Relaxed surfaces of IrCo4Pt4 (Cmcm)

Miller indices refer to the conventional cell with roughly a = 8.0 Å, b = 4.6 Å, c = 13.1 Å. A slab's termination, or an adsorbate's site, needn't be the most stable one. Unless it was free, the lattice is the bulk crystal's, which may come from another functional.

A (001) slab (8 Co, 2 Ir and 8 Pt atoms, net moment 22 μB), relaxed in r2SCAN:
18
Lattice="4.6325 0 0 -2.2723 4.0369 0 0 0 25.0795" pbc="T T F"
Pt 1.952 0.646 7.168
Pt -0.395 2.018 7.168
Co 1.978 3.384 7.27
Co 3.511 0.648 9.279
Ir 1.216 2.079 9.272
Co -1.158 3.377 9.279
Co 1.964 3.359 11.347
Pt 1.918 0.644 11.404
Pt -0.38 1.988 11.404
Co 0.396 0.678 13.733
Pt 2.74 2.049 13.676
Pt 0.442 3.393 13.676
Co 3.518 0.659 15.8
Ir 1.145 1.958 15.807
Co -1.151 3.389 15.8
Co 0.382 0.653 17.809
Pt 2.755 2.019 17.911
Pt 0.408 3.391 17.911

A (001) slab with O added as an adsorbate (24 Co, 6 Ir, 1 O and 24 Pt atoms, net moment 66.2 μB), relaxed in r2SCAN with the first 27 atoms held:
55
Lattice="-6.9048 4.0369 0 -0.0879 -8.0738 0 0 0 25.0795" pbc="T T F"
Pt -0.482 -6.056 5.918
Pt -5.041 -3.391 5.918
Pt -0.408 -3.391 5.918
Pt -2.755 -2.019 5.918
Pt -2.681 0.646 5.918
Pt -5.027 2.018 5.918
Co -2.742 -4.69 6.02
Co -5.014 -0.653 6.02
Co -0.382 -0.653 6.02
Ir -3.505 -5.995 8.022
Co -1.246 -4.696 8.029
Co -3.481 -3.389 8.029
Ir -5.777 -1.958 8.022
Ir -1.145 -1.958 8.022
Co -3.518 -0.659 8.029
Co -5.754 0.648 8.029
Co -1.121 0.648 8.029
Co -5.791 3.377 8.029
Co -2.756 -4.715 10.097
Co -5.029 -0.678 10.097
Co -0.396 -0.678 10.097
Pt -0.468 -6.086 10.154
Pt -5.074 -3.393 10.154
Pt -0.442 -3.393 10.154
Pt -2.74 -2.049 10.154
Pt -2.714 0.644 10.154
Pt -5.012 1.988 10.154
Pt -1.983 -6.02 12.426
Pt -4.281 -4.684 12.425
Pt -4.253 -1.994 12.432
Pt -6.552 -0.647 12.413
Pt -1.919 -0.647 12.421
Pt -6.526 2.048 12.413
Co -6.594 -3.36 12.491
Co -1.964 -3.359 12.479
Co -4.236 0.67 12.481
Co -1.199 -7.413 14.525
Co -3.474 -3.385 14.535
Co -5.753 0.654 14.543
Co -5.799 3.385 14.545
Co -1.202 -4.673 14.55
Ir -5.86 -2.052 14.56
Ir -1.186 -2.067 14.557
Co -3.504 -0.633 14.556
Ir -3.503 1.937 14.556
Co -6.605 -3.392 16.542
Co -2.001 -3.388 16.529
Pt -1.942 -6.039 16.619
Pt -4.294 -4.666 16.632
Pt -4.194 -2.034 16.633
Pt -1.936 -0.627 16.643
Co -4.148 0.664 16.657
Pt -6.553 2.05 16.725
Pt -6.568 -0.714 16.773
O -5.544 0.688 17.889

A (001) slab with O added as an adsorbate (24 Co, 6 Ir, 1 O and 24 Pt atoms, net moment 66.3 μB), relaxed in r2SCAN with the first 27 atoms held:
55
Lattice="-6.9048 4.0369 0 -0.0879 -8.0738 0 0 0 25.0795" pbc="T T F"
Pt -0.482 -6.056 5.918
Pt -5.041 -3.391 5.918
Pt -0.408 -3.391 5.918
Pt -2.755 -2.019 5.918
Pt -2.681 0.646 5.918
Pt -5.027 2.018 5.918
Co -2.742 -4.69 6.02
Co -5.014 -0.653 6.02
Co -0.382 -0.653 6.02
Ir -3.505 -5.995 8.022
Co -1.246 -4.696 8.029
Co -3.481 -3.389 8.029
Ir -5.777 -1.958 8.022
Ir -1.145 -1.958 8.022
Co -3.518 -0.659 8.029
Co -5.754 0.648 8.029
Co -1.121 0.648 8.029
Co -5.791 3.377 8.029
Co -2.756 -4.715 10.097
Co -5.029 -0.678 10.097
Co -0.396 -0.678 10.097
Pt -0.468 -6.086 10.154
Pt -5.074 -3.393 10.154
Pt -0.442 -3.393 10.154
Pt -2.74 -2.049 10.154
Pt -2.714 0.644 10.154
Pt -5.012 1.988 10.154
Pt -2.003 -6.018 12.41
Pt -4.304 -4.683 12.429
Pt -4.264 -1.99 12.428
Pt -6.562 -0.655 12.436
Pt -1.936 -0.64 12.416
Pt -6.542 2.043 12.416
Co -6.619 -3.356 12.503
Co -1.983 -3.363 12.463
Co -4.25 0.676 12.47
Co -1.225 -7.4 14.531
Co -1.251 -4.687 14.534
Ir -1.238 -2.081 14.53
Co -5.743 0.661 14.535
Co -3.503 -3.381 14.563
Ir -5.838 -2.11 14.576
Co -3.538 -0.672 14.556
Ir -3.498 1.972 14.555
Co -5.808 3.395 14.553
Co -1.952 -3.378 16.549
Co -4.262 0.646 16.53
Pt -1.965 -6.046 16.645
Pt -6.604 -0.63 16.634
Pt -1.952 -0.632 16.619
Pt -6.553 1.998 16.636
Pt -4.317 -4.759 16.696
Co -6.658 -3.352 16.665
Pt -4.199 -1.97 16.783
O -5.267 -3.366 17.898

A (001) slab with O added as an adsorbate (24 Co, 6 Ir, 1 O and 24 Pt atoms, net moment 66.9 μB), relaxed in r2SCAN with the first 27 atoms held:
55
Lattice="-6.9048 4.0369 0 -0.0879 -8.0738 0 0 0 25.0795" pbc="T T F"
Pt -0.482 -6.056 5.918
Pt -5.041 -3.391 5.918
Pt -0.408 -3.391 5.918
Pt -2.755 -2.019 5.918
Pt -2.681 0.646 5.918
Pt -5.027 2.018 5.918
Co -2.742 -4.69 6.02
Co -5.014 -0.653 6.02
Co -0.382 -0.653 6.02
Ir -3.505 -5.995 8.022
Co -1.246 -4.696 8.029
Co -3.481 -3.389 8.029
Ir -5.777 -1.958 8.022
Ir -1.145 -1.958 8.022
Co -3.518 -0.659 8.029
Co -5.754 0.648 8.029
Co -1.121 0.648 8.029
Co -5.791 3.377 8.029
Co -2.756 -4.715 10.097
Co -5.029 -0.678 10.097
Co -0.396 -0.678 10.097
Pt -0.468 -6.086 10.154
Pt -5.074 -3.393 10.154
Pt -0.442 -3.393 10.154
Pt -2.74 -2.049 10.154
Pt -2.714 0.644 10.154
Pt -5.012 1.988 10.154
Pt -1.984 -6.03 12.422
Pt -4.282 -4.686 12.422
Pt -4.257 -1.995 12.425
Pt -6.555 -0.652 12.425
Pt -1.923 -0.647 12.421
Pt -6.526 2.044 12.421
Co -6.597 -3.36 12.503
Co -1.973 -3.374 12.471
Co -4.24 0.672 12.456
Ir -1.226 -2.098 14.522
Co -1.115 0.646 14.549
Ir -3.493 1.95 14.536
Co -5.795 3.382 14.549
Co -1.217 -4.699 14.564
Co -3.498 -3.366 14.564
Ir -5.853 -2.087 14.563
Co -3.541 -0.681 14.564
Co -5.761 0.617 14.564
Co -1.986 -3.397 16.545
Co -4.239 0.673 16.548
Pt -2.005 -6.077 16.642
Pt -4.312 -4.728 16.642
Co -6.658 -3.464 16.593
Pt -1.964 -0.676 16.621
Pt -6.531 1.994 16.621
Pt -4.197 -2.024 16.783
Pt -6.61 -0.614 16.783
O -5.969 -2.286 17.843
